Relaxed crystal structures

FeCo5Ga6 (Immm), relaxed in r2SCAN:
{"group": "Immm", "cell": {"a": 3.999, "b": 5.881, "c": 12.001}, "sites": [["Fe", "2a", 0, 0, 0], ["Co", "2d", 0.5, 0, 0.5], ["Co", "4i", 0, 0, 0.3329], ["Co", "4j", 0.5, 0, 0.1689], ["Ga", "4h", 0, 0.2492, 0.5], ["Ga", "8l", 0, 0.2504, 0.1661]]}

FeGaGe (Fddd), relaxed in r2SCAN:
{"group": "Fddd", "origin": 2, "cell": {"a": 5.052, "b": 8.643, "c": 16.025}, "sites": [["Fe", "16g", 0.125, 0.125, 0.2527], ["Ga", "16g", 0.125, 0.125, 0.5361], ["Ge", "16f", 0.125, 0.2899, 0.125]]}

ZrFe3Co3Ga6 (P-1), relaxed in r2SCAN:
{"group": "P-1", "cell": {"a": 4.976, "b": 6.463, "c": 6.462, "alpha": 80.62, "beta": 67.33, "gamma": 67.47}, "sites": [["Zr", "1a", 0, 0, 0], ["Fe", "1c", 0, 0.5, 0], ["Fe", "1e", 0.5, 0.5, 0], ["Fe", "1f", 0.5, 0, 0.5], ["Co", "1b", 0, 0, 0.5], ["Co", "2i", 0.4977, 0.2426, 0.7591], ["Ga", "2i", 0.0013, 0.6612, 0.3432], ["Ga", "2i", 0.3207, 0.1787, 0.1797], ["Ga", "2i", 0.3421, 0.6581, 0.6569]]}

VFeCo4Ga2 (R-3m), relaxed in r2SCAN:
{"group": "R-3m", "cell": {"a": 4.047, "c": 19.727}, "sites": [["V", "3a", 0, 0, 0], ["Fe", "3b", 0, 0, 0.5], ["Co", "6c", 0, 0, 0.1242], ["Co", "6c", 0, 0, 0.3727], ["Ga", "6c", 0, 0, 0.2496]]}

Fe2TiGa (Fm-3m), relaxed in OFR2:
{"group": "Fm-3m", "cell": {"a": 5.761}, "sites": [["Fe", "8c", 0.25, 0.25, 0.25], ["Ti", "4a", 0, 0, 0], ["Ga", "4b", 0.5, 0.5, 0.5]]}
